Relaxed point defects in C (R-3m)

Each is one defect in a periodic cell, named by the atoms that it adds and removes. Nearby atoms may have rearranged, and its site needn't be the most stable one. Unless it was free, the lattice is the bulk crystal's, which may come from another functional.

In in place of one C atom (C59In, charge -1), loosely relaxed in r2SCAN+rVV10:
60
Lattice="-4.5752 -7.9244 0 -9.1504 0 0 -4.5752 -2.6415 -8.1698" pbc="T T T"
C -10.523 -5.251 -7.152
C -9.75 -3.967 -7.178
C -9.802 -6.458 -7.124
C -8.364 -6.515 -7.144
C -7.644 -5.325 -7.13
C -8.331 -4.08 -7.138
C -10.378 -2.782 -6.668
In -12.548 -3.191 -6.555
C -11.821 -5.243 -6.55
C -10.283 -7.569 -6.372
C -7.927 -7.635 -6.389
C -7.502 -3.168 -6.387
C -6.444 -5.192 -6.35
C -6.216 -3.789 -5.986
C -9.122 -8.293 -5.855
C -9.597 -1.984 -5.824
C -12.167 -6.256 -5.663
C -8.194 -2.217 -5.683
C -6.816 -7.491 -5.588
C -11.408 -7.444 -5.595
C -6.096 -6.289 -5.573
C -14.618 -9.294 -4.55
C -9.13 -8.783 -4.605
C -5.617 -3.47 -4.611
C -12.941 -6.104 -4.355
C -3.969 -3.342 -4.398
C -7.731 -1.738 -4.384
C -6.593 -8.287 -4.304
C -11.614 -8.208 -4.332
C -5.383 -6.137 -4.289
C -7.898 -8.932 -3.755
C -6.471 -2.431 -3.791
C -10.343 -8.913 -3.75
C -13.01 -4.677 -3.702
C -5.427 -4.709 -3.688
C -3.158 -2.476 -3.606
C -9.046 -1.683 -3.611
C -12.241 -7.139 -3.494
C -6.062 -7.157 -3.426
C -11.591 -3.168 -2.579
C -9.834 -8.393 -2.458
C -12.174 -4.467 -2.543
C -6.178 -4.42 -2.488
C -6.816 -3.177 -2.541
C -8.433 -8.383 -2.444
C -11.765 -6.857 -2.256
C -9.169 -2.265 -2.348
C -6.552 -6.837 -2.201
C -10.355 -2.965 -1.883
C -11.738 -5.488 -1.754
C -8.005 -2.993 -1.825
C -10.562 -7.492 -1.709
C -7.741 -7.49 -1.66
C -6.59 -5.464 -1.685
C -9.9 -4.058 -1.051
C -10.572 -5.283 -0.981
C -8.466 -4.065 -1.006
C -9.862 -6.535 -0.915
C -8.466 -6.542 -0.882
C -7.762 -5.281 -0.919

In in place of one C atom (C59In, charge +1), loosely relaxed in r2SCAN+rVV10:
60
Lattice="-4.5752 -7.9244 0 -9.1504 0 0 -4.5752 -2.6415 -8.1698" pbc="T T T"
C -9.809 -6.455 -7.152
C -8.372 -6.508 -7.166
C -7.643 -5.325 -7.158
C -8.326 -4.075 -7.155
C -9.74 -3.967 -7.173
C -10.515 -5.231 -7.146
In -12.551 -3.156 -6.586
C -10.376 -2.777 -6.646
C -11.801 -5.218 -6.515
C -10.289 -7.561 -6.389
C -7.937 -7.628 -6.391
C -6.447 -5.2 -6.364
C -7.498 -3.166 -6.394
C -6.258 -3.811 -5.96
C -9.13 -8.288 -5.872
C -9.577 -1.959 -5.837
C -8.179 -2.198 -5.695
C -6.818 -7.5 -5.601
C -11.401 -7.425 -5.589
C -6.095 -6.299 -5.585
C -12.151 -6.227 -5.636
C -14.61 -9.29 -4.569
C -9.135 -8.779 -4.607
C -5.624 -3.48 -4.613
C -3.99 -3.365 -4.377
C -7.729 -1.729 -4.389
C -6.59 -8.298 -4.314
C -11.607 -8.196 -4.327
C -12.934 -6.098 -4.336
C -5.392 -6.144 -4.294
C -7.9 -8.943 -3.756
C -6.472 -2.43 -3.792
C -10.343 -8.913 -3.749
C -13.015 -4.693 -3.684
C -5.435 -4.719 -3.693
C -3.181 -2.49 -3.615
C -9.042 -1.688 -3.62
C -12.222 -7.129 -3.487
C -6.06 -7.164 -3.429
C -11.592 -3.189 -2.585
C -9.832 -8.387 -2.458
C -12.183 -4.47 -2.528
C -6.185 -4.425 -2.495
C -6.822 -3.175 -2.548
C -8.427 -8.374 -2.449
C -9.172 -2.287 -2.363
C -11.756 -6.858 -2.233
C -6.546 -6.846 -2.201
C -10.365 -2.977 -1.881
C -8.004 -2.994 -1.82
C -10.556 -7.501 -1.688
C -7.735 -7.493 -1.656
C -11.727 -5.499 -1.74
C -6.602 -5.465 -1.703
C -10.569 -5.289 -0.956
C -9.904 -4.06 -1.044
C -8.464 -4.062 -0.996
C -9.856 -6.543 -0.892
C -8.46 -6.545 -0.871
C -7.767 -5.282 -0.914

In in place of one C atom (C59In, charge +3), loosely relaxed in r2SCAN+rVV10:
60
Lattice="-4.5752 -7.9244 0 -9.1504 0 0 -4.5752 -2.6415 -8.1698" pbc="T T T"
C -9.894 -6.48 -7.231
C -8.435 -6.481 -7.229
C -10.59 -5.251 -7.214
C -7.748 -5.267 -7.237
C -9.87 -4.006 -7.232
C -8.473 -4.016 -7.233
C -10.35 -7.591 -6.452
C -7.989 -7.595 -6.446
C -11.772 -5.117 -6.435
C -6.599 -5.14 -6.405
C -10.586 -3.072 -6.419
C -7.775 -3.109 -6.389
C -9.164 -8.301 -5.957
C -11.786 -3.752 -5.908
C -6.673 -3.835 -5.799
C -6.835 -7.465 -5.687
C -11.494 -7.438 -5.696
C -12.196 -6.2 -5.683
C -6.142 -6.243 -5.679
C -9.886 -2.155 -5.655
C -8.467 -2.188 -5.627
C -9.158 -8.855 -4.716
C -12.251 -3.487 -4.667
C -6.153 -3.566 -4.534
C -11.688 -8.163 -4.407
C -6.638 -8.176 -4.387
C -12.905 -6.03 -4.386
C -5.393 -6.035 -4.42
C -10.411 -1.625 -4.364
C -7.919 -1.632 -4.355
C -5.326 -4.584 -4.006
C -10.388 -8.897 -3.876
C -7.923 -8.929 -3.848
C -12.937 -4.542 -3.822
C -11.697 -2.38 -3.812
C -6.621 -2.327 -3.764
C -12.223 -7.056 -3.549
C -6.078 -7.068 -3.521
C -9.165 -1.709 -3.523
C -9.863 -8.367 -2.585
C -8.459 -8.393 -2.569
C -12.225 -4.339 -2.485
C -11.481 -3.115 -2.52
C -11.768 -6.808 -2.294
C -6.735 -2.765 -2.349
C -9.153 -2.328 -2.323
C -6.506 -6.865 -2.228
C -10.578 -7.495 -1.782
C -7.749 -7.517 -1.776
C -11.725 -5.449 -1.766
C -10.299 -3.027 -1.806
C -7.942 -2.92 -1.746
C -6.417 -5.613 -1.551
In -5.143 -3.914 -1.471
C -9.852 -6.573 -0.975
C -8.46 -6.573 -0.995
C -10.545 -5.318 -0.978
C -9.815 -4.117 -1.011
C -8.368 -4.091 -0.962
C -7.685 -5.349 -0.945

In in place of one C atom (C59In, atomic moments summing to 0.6 μB), loosely relaxed in r2SCAN+rVV10:
60
Lattice="-4.5752 -7.9244 0 -9.1504 0 0 -4.5752 -2.6415 -8.1698" pbc="T T T"
C -8.37 -6.512 -7.154
C -9.75 -3.969 -7.174
C -9.808 -6.458 -7.136
C -7.646 -5.325 -7.142
C -10.523 -5.243 -7.147
C -8.333 -4.078 -7.142
In -12.569 -3.177 -6.587
C -10.386 -2.787 -6.649
C -11.814 -5.232 -6.529
C -10.287 -7.567 -6.379
C -7.932 -7.633 -6.392
C -6.448 -5.195 -6.358
C -7.501 -3.167 -6.39
C -6.23 -3.794 -5.983
C -9.126 -8.293 -5.862
C -9.589 -1.974 -5.83
C -8.189 -2.207 -5.69
C -6.818 -7.495 -5.597
C -11.404 -7.433 -5.59
C -6.096 -6.292 -5.581
C -12.161 -6.242 -5.647
C -14.611 -9.288 -4.563
C -9.131 -8.785 -4.607
C -5.621 -3.474 -4.617
C -3.977 -3.356 -4.382
C -7.729 -1.73 -4.388
C -6.589 -8.293 -4.311
C -11.608 -8.199 -4.327
C -12.936 -6.101 -4.341
C -5.388 -6.139 -4.292
C -7.899 -8.941 -3.754
C -6.469 -2.428 -3.794
C -10.34 -8.912 -3.748
C -13.013 -4.688 -3.688
C -5.431 -4.712 -3.694
C -3.172 -2.486 -3.611
C -9.04 -1.687 -3.616
C -12.223 -7.13 -3.486
C -6.063 -7.158 -3.428
C -11.589 -3.182 -2.582
C -9.83 -8.391 -2.456
C -12.183 -4.469 -2.528
C -6.179 -4.42 -2.493
C -6.817 -3.174 -2.547
C -8.428 -8.378 -2.445
C -9.168 -2.276 -2.361
C -11.759 -6.859 -2.238
C -6.55 -6.839 -2.202
C -10.362 -2.973 -1.884
C -8.002 -2.994 -1.827
C -10.555 -7.496 -1.696
C -7.737 -7.491 -1.657
C -11.732 -5.493 -1.742
C -6.595 -5.461 -1.695
C -9.901 -4.058 -1.052
C -10.569 -5.286 -0.968
C -8.463 -4.062 -1.005
C -9.855 -6.538 -0.902
C -8.46 -6.543 -0.876
C -7.762 -5.28 -0.918

In in place of one C atom (C59In, charge +2, atomic moments summing to 0.6 μB), loosely relaxed in r2SCAN+rVV10:
60
Lattice="-4.5752 -7.9244 0 -9.1504 0 0 -4.5752 -2.6415 -8.1698" pbc="T T T"
C -9.89 -6.483 -7.235
C -8.43 -6.484 -7.221
C -10.584 -5.255 -7.211
C -7.744 -5.272 -7.233
C -9.869 -4.009 -7.231
C -8.473 -4.021 -7.23
C -10.346 -7.588 -6.449
C -7.984 -7.596 -6.447
C -11.764 -5.118 -6.429
C -6.594 -5.143 -6.403
C -10.586 -3.074 -6.422
C -7.775 -3.11 -6.394
C -9.161 -8.299 -5.951
C -11.782 -3.754 -5.902
C -6.66 -3.829 -5.808
C -6.828 -7.462 -5.686
C -11.489 -7.434 -5.693
C -12.189 -6.198 -5.677
C -6.128 -6.247 -5.686
C -9.885 -2.159 -5.658
C -8.466 -2.187 -5.635
C -9.157 -8.859 -4.714
C -12.25 -3.488 -4.662
C -6.154 -3.565 -4.545
C -11.687 -8.163 -4.408
C -6.628 -8.181 -4.387
C -12.902 -6.027 -4.384
C -5.388 -6.039 -4.419
C -10.411 -1.618 -4.371
C -7.919 -1.632 -4.36
C -5.325 -4.586 -4.018
C -10.389 -8.903 -3.876
C -7.922 -8.933 -3.847
C -12.942 -4.538 -3.821
C -11.698 -2.379 -3.81
C -6.625 -2.333 -3.764
C -12.222 -7.054 -3.548
C -6.057 -7.079 -3.514
C -9.165 -1.7 -3.527
C -9.866 -8.369 -2.584
C -8.46 -8.389 -2.572
C -11.482 -3.117 -2.52
C -12.28 -4.318 -2.449
C -11.766 -6.799 -2.296
C -6.737 -2.755 -2.34
C -9.153 -2.34 -2.341
C -6.511 -6.853 -2.234
C -10.576 -7.493 -1.784
C -7.754 -7.508 -1.785
C -11.726 -5.442 -1.769
C -10.305 -3.031 -1.814
C -7.949 -2.932 -1.756
C -6.413 -5.626 -1.516
In -5.15 -3.922 -1.488
C -9.856 -6.571 -0.981
C -8.467 -6.569 -0.998
C -10.558 -5.314 -0.98
C -9.819 -4.117 -1.01
C -7.693 -5.347 -0.941
C -8.378 -4.091 -0.948
